Relaxed surfaces of HgSiCu2Te4 (I-42m)

Miller indices refer to the conventional cell with roughly a = 6.1 Å, c = 11.9 Å. A slab's termination, or an adsorbate's site, needn't be the most stable one. Unless it was free, the lattice is the bulk crystal's, which may come from another functional.

A (001) slab with CO added as an adsorbate (1 C, 4 Cu, 2 Hg, 1 O, 2 Si and 8 Te atoms), relaxed in r2SCAN with the first 11 atoms held:
18
Lattice="6.1496 0 0 0 6.1496 0 0 0 26.1084" pbc="T T F"
Cu 0 3.075 7.122
Te 4.633 1.203 7.208
Te 1.517 4.947 7.208
Hg 3.075 3.075 8.747
Si 0 0 8.875
Te 1.409 1.442 10.445
Te 4.74 4.707 10.445
Cu 3.075 0 11.769
Cu 0 3.075 11.84
Te 4.484 1.633 13.164
Te 1.666 4.517 13.164
Si 3.08 3.069 14.727
Hg 6.138 6.146 14.845
Te 1.563 1.867 16.372
Te 4.455 4.434 16.369
Cu 2.398 5.751 17.058
C 1.471 5.043 18.464
O 1 4.666 19.426

A (001) slab with CO added as an adsorbate (1 C, 4 Cu, 2 Hg, 1 O, 2 Si and 8 Te atoms), relaxed in r2SCAN with the first 11 atoms held:
18
Lattice="6.1496 0 0 0 6.1496 0 0 0 26.1084" pbc="T T F"
Cu 0 3.075 7.122
Te 4.633 1.203 7.208
Te 1.517 4.947 7.208
Hg 3.075 3.075 8.747
Si 0 0 8.875
Te 1.409 1.442 10.445
Te 4.74 4.707 10.445
Cu 3.075 0 11.769
Cu 0 3.075 11.84
Te 4.484 1.633 13.164
Te 1.666 4.517 13.164
Si 3.108 3.099 14.753
Hg 0.226 6.081 14.979
Cu 3.81 0.549 15.517
Te 1.779 1.777 16.441
Te 4.481 4.408 16.415
C 1.298 5.09 18.768
O 1.733 4.67 19.719

A (001) slab (4 Cu, 2 Hg, 2 Si and 8 Te atoms), relaxed in r2SCAN with the first 11 atoms held:
16
Lattice="6.1496 0 0 0 6.1496 0 0 0 26.1084" pbc="T T F"
Cu 0 3.075 7.122
Te 4.633 1.203 7.208
Te 1.517 4.947 7.208
Hg 3.075 3.075 8.747
Si 0 0 8.875
Te 1.409 1.442 10.445
Te 4.74 4.707 10.445
Cu 3.075 0 11.769
Cu 0 3.075 11.84
Te 4.484 1.633 13.164
Te 1.666 4.517 13.164
Si 3.071 3.072 14.73
Hg 0.002 -0.001 14.866
Te 1.553 1.881 16.403
Te 4.582 4.28 16.396
Cu 3.06 0 16.465
